Relaxed structures: Fm-3m RbCl(100) on P-4m2 HgCdTe2(001) [zincblende (100)]

2 cells of RbCl(100) on 2 of HgCdTe2(001), with [010] along [110]; the film is strained by −0.5% and −0.5% in the plane and +0.4% along its normal. The learned potential PET-MAD placed the film on the substrate, for up to three pairs of terminations. DFT then relaxed up to 6 Å on each side of the interface, with the rest of the substrate held and the rest of the film rigid, and the same atoms of each slab alone.

The interface (8 Cd, 12 Cl, 8 Hg, 12 Rb and 16 Te atoms), relaxed in r2SCAN+rVV10:
56
Lattice="4.6089 4.6089 0 -4.6089 4.6089 0 0 0 56" pbc="T T F"
Hg 0.001 0.001 6.519
Te -0.002 2.632 6.637
Te 0.002 6.585 6.627
Cd -2.3 6.905 8.328
Cd 2.303 6.905 8.33
Te -2.317 4.601 9.962
Te 2.315 4.601 9.963
Hg 0 0 11.609
Hg 0 4.609 11.609
Te 0 2.304 13.255
Te 0 6.913 13.255
Cd -2.305 2.304 14.887
Cd 2.305 2.304 14.887
Te -2.304 4.609 16.519
Te 2.304 4.609 16.519
Hg 0 0 18.165
Hg 0 4.609 18.165
Te 0 2.304 19.81
Te 0 6.913 19.81
Cd -2.305 2.304 21.442
Cd 2.305 2.304 21.442
Te -2.304 4.609 23.074
Te 2.304 4.609 23.074
Hg 0 0 24.72
Hg 0 4.609 24.72
Te -0.005 2.317 26.353
Te -0.004 6.898 26.352
Cd -2.308 6.905 27.991
Cd 2.299 6.905 27.993
Te -2.642 4.602 29.678
Te 2.627 4.601 29.68
Hg -0.007 4.598 30.009
Cl -0.01 4.576 33.006
Rb -2.315 6.88 33.033
Rb 2.296 6.879 33.031
Cl -0.009 9.182 33.225
Rb -0.014 4.576 36.34
Cl -2.318 6.88 36.321
Cl 2.292 6.879 36.319
Rb -0.013 9.183 36.397
Cl -0.018 4.578 39.629
Rb -2.322 6.882 39.629
Rb 2.286 6.882 39.629
Cl -0.018 9.187 39.629
Rb -0.018 4.578 42.918
Cl -2.322 6.882 42.918
Cl 2.286 6.882 42.918
Rb -0.018 9.187 42.918
Cl -0.014 4.586 46.217
Rb -2.315 6.89 46.207
Rb 2.294 6.89 46.207
Cl -0.014 9.195 46.217
Rb -0.021 4.582 49.47
Cl -2.327 6.888 49.47
Cl 2.281 6.888 49.47
Rb -0.021 9.191 49.47

The strained slab of Fm-3m RbCl(100) alone (12 Cl and 12 Rb atoms), relaxed in r2SCAN+rVV10:
24
Lattice="4.6089 4.6089 0 -4.6089 4.6089 0 0 0 30.24" pbc="T T F"
Cl -0.02 4.58 6.926
Cl 4.57 4.582 6.919
Rb -2.331 6.869 6.924
Rb 2.277 6.899 6.927
Rb -0.012 4.574 10.187
Cl -2.326 6.878 10.179
Cl 2.287 6.889 10.184
Rb -0.024 9.181 10.185
Cl -0.02 4.579 13.48
Rb -2.325 6.883 13.48
Rb 2.284 6.883 13.48
Cl -0.02 9.187 13.48
Rb -0.02 4.579 16.769
Cl -2.325 6.883 16.769
Cl 2.284 6.883 16.769
Rb -0.02 9.187 16.769
Cl -0.016 4.586 20.068
Rb -2.317 6.89 20.057
Rb 2.292 6.89 20.057
Cl -0.016 9.195 20.068
Cl 2.279 2.279 23.321
Rb -0.023 4.582 23.32
Cl 2.28 6.888 23.321
Rb -0.023 9.191 23.32
